Relaxed surfaces of LaNiO2 (P4/mmm)

Miller indices refer to the conventional cell with roughly a = 4.0 Å, c = 3.3 Å. A slab's termination, or an adsorbate's site, needn't be the most stable one. Unless it was free, the lattice is the bulk crystal's, which may come from another functional.

A (001) slab with N added as an adsorbate (La6NNi6O12, net moment 1.1 μB), relaxed in RPBE with the first 19 atoms held:
25
Lattice="5.6613 0 0 0 5.6613 0 0 0 25.8795" pbc="T T F"
Ni 2.831 0 6.859
O 1.548 1.283 6.984
O 4.114 4.378 6.984
La 0 0 8.175
La 2.831 2.831 8.175
O 4.269 1.439 9.735
O 1.392 4.223 9.735
Ni 2.831 0 9.964
Ni 0 2.831 10.014
O 1.411 1.42 10.188
O 4.251 4.241 10.188
La 0 0 11.684
La 2.831 2.831 11.684
O 4.241 1.411 13.179
O 1.42 4.251 13.179
Ni 2.831 0 13.354
Ni 0 2.831 13.403
O 1.439 1.392 13.632
O 4.223 4.269 13.632
La 5.643 0.066 15.195
La 2.863 2.758 15.225
O 2.219 4.85 16.309
O 4.486 1.65 16.38
Ni 0.213 2.807 16.634
N 1.111 4.265 16.828

A (001) slab with OH added as an adsorbate (HLa6Ni6O13, net moment 0.9 μB), relaxed in RPBE with the first 19 atoms held:
26
Lattice="5.6613 0 0 0 5.6613 0 0 0 25.8795" pbc="T T F"
Ni 2.831 0 6.859
O 1.548 1.283 6.984
O 4.114 4.378 6.984
La 0 0 8.175
La 2.831 2.831 8.175
O 4.269 1.439 9.735
O 1.392 4.223 9.735
Ni 2.831 0 9.964
Ni 0 2.831 10.014
O 1.411 1.42 10.188
O 4.251 4.241 10.188
La 0 0 11.684
La 2.831 2.831 11.684
O 4.241 1.411 13.179
O 1.42 4.251 13.179
Ni 2.831 0 13.354
Ni 0 2.831 13.403
O 1.439 1.392 13.632
O 4.223 4.269 13.632
La 2.84 2.755 15.257
La 0.075 5.652 15.256
O 4.389 1.549 16.445
O 1.281 4.104 16.445
Ni 0.121 2.71 16.745
O 1.536 1.294 16.753
H 1.885 0.941 17.585

A (001) slab with O added as an adsorbate (La12Ni12O25, net moment 2 μB), relaxed in r2SCAN with the first 26 atoms held:
49
Lattice="5.5936 5.5936 0 -5.5936 5.5936 0 0 0 25.7165" pbc="T T F"
Ni -2.797 5.594 6.76
Ni 2.797 5.594 6.76
O -1.556 4.353 6.974
O 4.037 4.353 6.974
O -4.037 6.834 6.974
O 1.556 6.834 6.974
La 0 0 8.208
La -2.797 2.797 8.208
La 2.797 2.797 8.208
La 0 5.594 8.208
O -1.389 1.408 9.742
O 1.389 4.186 9.742
O -1.389 7.001 9.742
O 1.389 9.78 9.742
Ni 0 2.797 9.944
Ni 0 8.39 9.944
Ni -2.797 5.594 9.968
Ni 2.797 5.594 9.968
O -1.401 4.198 10.065
O 4.192 4.198 10.065
O -4.192 6.989 10.065
O 1.401 6.989 10.065
La 0 0 11.603
La -2.797 2.797 11.603
La 2.797 2.797 11.603
La 0 5.594 11.603
O -1.349 1.448 13.071
O 1.349 4.145 13.071
Ni -2.797 5.594 13.121
O -1.391 6.999 13.086
O 1.391 9.782 13.086
Ni 0 2.797 13.163
Ni 0 8.39 13.191
O 1.333 1.463 13.267
O -1.333 4.13 13.267
Ni 2.797 5.594 13.304
O 4.175 4.215 13.525
O 1.419 6.972 13.525
La -2.83 2.982 15.1
La -5.409 5.56 15.1
O -2.797 5.594 15.055
La -0.185 5.627 15.1
La -2.763 8.205 15.1
O -1.232 1.564 16.145
O 1.232 4.029 16.145
Ni 0 2.797 16.362
O -1.211 7.18 16.462
O 1.211 9.601 16.462
Ni 0 8.39 16.705

A (001) slab with O2H added as an adsorbate (HLa12Ni12O26, net moment 0.8 μB), relaxed in r2SCAN with the first 26 atoms held:
51
Lattice="5.5936 5.5936 0 -5.5936 5.5936 0 0 0 25.7165" pbc="T T F"
Ni -2.797 5.594 6.76
Ni 2.797 5.594 6.76
O -1.556 4.353 6.974
O 4.037 4.353 6.974
O -4.037 6.834 6.974
O 1.556 6.834 6.974
La 0 0 8.208
La -2.797 2.797 8.208
La 2.797 2.797 8.208
La 0 5.594 8.208
O -1.389 1.408 9.742
O 1.389 4.186 9.742
O -1.389 7.001 9.742
O 1.389 9.78 9.742
Ni 0 2.797 9.944
Ni 0 8.39 9.944
Ni -2.797 5.594 9.968
Ni 2.797 5.594 9.968
O -1.401 4.198 10.065
O 4.192 4.198 10.065
O -4.192 6.989 10.065
O 1.401 6.989 10.065
La 0 0 11.603
La -2.797 2.797 11.603
La 2.797 2.797 11.603
La 0 5.594 11.603
O 1.402 4.196 13.137
O -1.397 6.999 13.138
O 4.19 6.993 13.125
O 1.399 9.781 13.128
Ni 0.001 2.798 13.216
Ni -2.807 5.6 13.232
Ni 2.795 5.598 13.217
Ni 0 8.394 13.219
O -1.403 4.214 13.439
O 4.19 4.2 13.436
O -4.197 6.984 13.401
O 1.399 6.987 13.471
La -2.807 2.834 14.984
La -0.023 5.609 14.985
La 5.558 5.602 15.046
La -2.787 8.397 15.001
O -1.217 1.667 16.196
O -1.205 7.089 16.244
O 1.259 4.124 16.288
O 1.282 9.567 16.253
Ni 0.021 2.872 16.457
O 4.094 4.31 16.517
Ni -0.14 8.511 16.662
H 2.489 4.441 17.464
O 3.426 4.554 17.772

A (001) slab with O2H added as an adsorbate (HLa12Ni12O26, net moment 1 μB), relaxed in r2SCAN with the first 26 atoms held:
51
Lattice="5.5936 5.5936 0 -5.5936 5.5936 0 0 0 25.7165" pbc="T T F"
Ni -2.797 5.594 6.76
Ni 2.797 5.594 6.76
O -1.556 4.353 6.974
O 4.037 4.353 6.974
O -4.037 6.834 6.974
O 1.556 6.834 6.974
La 0 0 8.208
La -2.797 2.797 8.208
La 2.797 2.797 8.208
La 0 5.594 8.208
O -1.389 1.408 9.742
O 1.389 4.186 9.742
O -1.389 7.001 9.742
O 1.389 9.78 9.742
Ni 0 2.797 9.944
Ni 0 8.39 9.944
Ni -2.797 5.594 9.968
Ni 2.797 5.594 9.968
O -1.401 4.198 10.065
O 4.192 4.198 10.065
O -4.192 6.989 10.065
O 1.401 6.989 10.065
La 0 0 11.603
La -2.797 2.797 11.603
La 2.797 2.797 11.603
La 0 5.594 11.603
O -1.353 1.443 13.055
Ni 0.01 2.807 13.142
O 1.384 4.181 13.148
O -1.457 6.931 13.137
O -4.147 4.243 13.227
Ni -2.799 5.591 13.188
O 1.366 7.012 13.247
Ni -0.014 8.376 13.206
O -1.379 9.755 13.247
O -1.458 4.234 13.315
Ni 2.817 5.613 13.347
O -4.155 6.932 13.316
La -2.816 2.864 15.08
La -0.101 5.506 15.129
La -5.527 5.579 15.08
La -2.876 8.284 15.128
O 3.194 5.994 15.39
H 2.64 5.439 15.995
O 1.507 4.296 16.318
O -1.28 7.101 16.276
O 1.16 9.555 16.252
O 1.099 1.492 16.356
O -1.304 3.889 16.358
Ni -0.058 8.328 16.476
Ni 0.216 3.011 16.715

A (001) slab with S added as an adsorbate (La12Ni12O24S, net moment 0.1 μB), relaxed in r2SCAN with the first 26 atoms held:
49
Lattice="5.5936 5.5936 0 -5.5936 5.5936 0 0 0 25.7165" pbc="T T F"
Ni -2.797 5.594 6.76
Ni 2.797 5.594 6.76
O -1.556 4.353 6.974
O 4.037 4.353 6.974
O -4.037 6.834 6.974
O 1.556 6.834 6.974
La 0 0 8.208
La -2.797 2.797 8.208
La 2.797 2.797 8.208
La 0 5.594 8.208
O -1.389 1.408 9.742
O 1.389 4.186 9.742
O -1.389 7.001 9.742
O 1.389 9.78 9.742
Ni 0 2.797 9.944
Ni 0 8.39 9.944
Ni -2.797 5.594 9.968
Ni 2.797 5.594 9.968
O -1.401 4.198 10.065
O 4.192 4.198 10.065
O -4.192 6.989 10.065
O 1.401 6.989 10.065
La 0 0 11.603
La -2.797 2.797 11.603
La 2.797 2.797 11.603
La 0 5.594 11.603
O -1.351 1.366 13.108
O -1.457 4.208 13.075
O 1.422 4.21 13.142
O -1.403 7.022 13.054
O -4.212 4.225 13.161
Ni -2.792 5.618 13.153
Ni 2.836 5.586 13.231
Ni 0.023 8.373 13.222
Ni -0.008 2.831 13.274
O 1.472 7.008 13.446
O -4.178 7.002 13.484
O -1.398 9.77 13.506
La -2.797 2.951 14.977
La 5.583 5.593 14.996
La -2.574 8.166 15.072
O -0.484 3.231 15.159
La 0.478 5.414 15.222
O -0.943 6.969 16.232
O 1.242 9.719 16.222
O 1.606 3.747 16.446
Ni 0.134 8.356 16.489
Ni 0.136 2.638 16.688
S 4.08 6.886 17.078

A (001) slab with S added as an adsorbate (La12Ni12O24S, net moment 1.7 μB), relaxed in r2SCAN with the first 26 atoms held:
49
Lattice="5.5936 5.5936 0 -5.5936 5.5936 0 0 0 25.7165" pbc="T T F"
Ni -2.797 5.594 6.76
Ni 2.797 5.594 6.76
O -1.556 4.353 6.974
O 4.037 4.353 6.974
O -4.037 6.834 6.974
O 1.556 6.834 6.974
La 0 0 8.208
La -2.797 2.797 8.208
La 2.797 2.797 8.208
La 0 5.594 8.208
O -1.389 1.408 9.742
O 1.389 4.186 9.742
O -1.389 7.001 9.742
O 1.389 9.78 9.742
Ni 0 2.797 9.944
Ni 0 8.39 9.944
Ni -2.797 5.594 9.968
Ni 2.797 5.594 9.968
O -1.401 4.198 10.065
O 4.192 4.198 10.065
O -4.192 6.989 10.065
O 1.401 6.989 10.065
La 0 0 11.603
La -2.797 2.797 11.603
La 2.797 2.797 11.603
La 0 5.594 11.603
O 1.406 4.203 13.138
O -1.388 7.003 13.082
O 4.188 6.984 13.138
Ni 0 8.39 13.138
O 1.388 9.778 13.082
Ni 0 2.797 13.172
Ni 2.797 5.594 13.222
O 1.379 1.418 13.32
O -1.379 4.176 13.32
Ni -2.797 5.594 13.334
O 1.398 6.993 13.445
O -1.398 9.788 13.445
La -0.005 5.602 15.029
La -2.789 8.385 15.029
La 2.789 8.395 15.029
La 0.005 11.179 15.029
S -2.797 5.594 15.703
O -1.244 1.553 16.226
O 1.244 4.04 16.226
O -1.003 7.387 16.234
O 1.003 9.393 16.234
Ni 0 2.797 16.421
Ni 0 8.39 17.156

A (001) slab with S added as an adsorbate (La12Ni12O24S, net moment 2 μB), relaxed in r2SCAN with the first 26 atoms held:
49
Lattice="5.5936 5.5936 0 -5.5936 5.5936 0 0 0 25.7165" pbc="T T F"
Ni -2.797 5.594 6.76
Ni 2.797 5.594 6.76
O -1.556 4.353 6.974
O 4.037 4.353 6.974
O -4.037 6.834 6.974
O 1.556 6.834 6.974
La 0 0 8.208
La -2.797 2.797 8.208
La 2.797 2.797 8.208
La 0 5.594 8.208
O -1.389 1.408 9.742
O 1.389 4.186 9.742
O -1.389 7.001 9.742
O 1.389 9.78 9.742
Ni 0 2.797 9.944
Ni 0 8.39 9.944
Ni -2.797 5.594 9.968
Ni 2.797 5.594 9.968
O -1.401 4.198 10.065
O 4.192 4.198 10.065
O -4.192 6.989 10.065
O 1.401 6.989 10.065
La 0 0 11.603
La -2.797 2.797 11.603
La 2.797 2.797 11.603
La 0 5.594 11.603
O -1.469 4.155 12.957
O -1.381 7.045 12.991
Ni -2.784 5.613 13.103
O 1.479 4.32 13.192
O 4.244 6.915 13.161
Ni 0.048 8.357 13.187
O 1.355 9.814 13.161
Ni 2.856 5.61 13.257
O 1.413 1.446 13.439
O 1.582 7.011 13.436
Ni 0.021 2.912 13.487
O 4.146 4.197 13.461
La -2.702 3.054 15.003
La 0.016 11.116 14.995
La -2.368 7.826 15.18
O -0.524 3.613 15.278
La 1.01 5.282 15.656
O -0.602 6.817 16.314
O 1.313 9.767 16.286
O 1.719 3.179 16.498
Ni 0.009 2.327 16.594
Ni 0.289 8.339 16.557
S 3.728 6.59 16.827
